Tetragonal K2CrCl2Br2 from first principles

K2CrCl2Br2 was modelled from Rb2CdCl2Br2 (I4/mmm; itself a constructed crystal) by replacing Rb by K, then replacing Cd by Cr.

Structure relaxed by r2SCAN in the program VASP. Relaxed separately: PBEsol (GPAW) and the machine-learned potential PET-OMat-S.

Computing times, on virtual CPUs of a shared Intel Xeon server
Method | k-points | One run
r2SCAN (VASP) | 7×7×7 | not given
r2SCAN (GPAW) | 7×7×7 | 15 min on 8 CPUs
PBEsol (GPAW) | 7×7×7 | 6.4 min on 8 CPUs
r2SCAN+SOC (VASP) | 7×7×7 | not given
SCAN (VASP) | 7×7×7 | not given
TASK (VASP) | 7×7×7 | not given
PET-OMat-S | n/a | under 1 s on 1 CPU
One run is the wall time to compute the 7-atom cell from scratch, at fixed geometry with those k-points, plus any analysis of its bands, orbitals and charges, which differs between methods.

r2SCAN tends to overstate a metal's moments. r2SCAN often misses the gap of magnetic compounds like this one. The formation energy's elemental references include the Br2 molecule. The density of states is a broadened average over interpolated bands, and can be 20% or more from the value at the Fermi level itself. The spins were started parallel, and another order may lie lower.

The crystal is tetragonal (I4/mmm). Its primitive cell in extended XYZ format, in Å:
7
Lattice="0 4.9572 0 4.9572 0 0 2.4786 2.4786 -8.1431" pbc="T T T"
Cl 0 2.479 0
Cl 2.479 0 0
Br 2.479 2.479 -5.511
Br 4.957 4.957 -2.632
K 2.479 2.479 -2.205
K 4.957 4.957 -5.938
Cr 0 0 0

At 0 K, PET-OMat-S finds it unstable, with imaginary vibration in a supercell of 56 atoms (down to 81i cm⁻¹).

Property | r2SCAN | PBEsol | PET-OMat-S
Formation energy (eV/atom) | −1.800 | n/a | −1.568
Spin moment per atom (μB) | 0.57 | 0.57 | n/a
Volume per atom (Å³) | 28.59 | 27.50 | 29.65
Bulk modulus (GPa) | n/a | n/a | 20
Density of states at E_F (states/eV per atom) | 0.15 | 0.14 | n/a

It has no band gap in r2SCAN, and the states at the Fermi level are mainly Cr d. The hybrid HSE06 in the program VASP has no result, as it failed a test of convergence.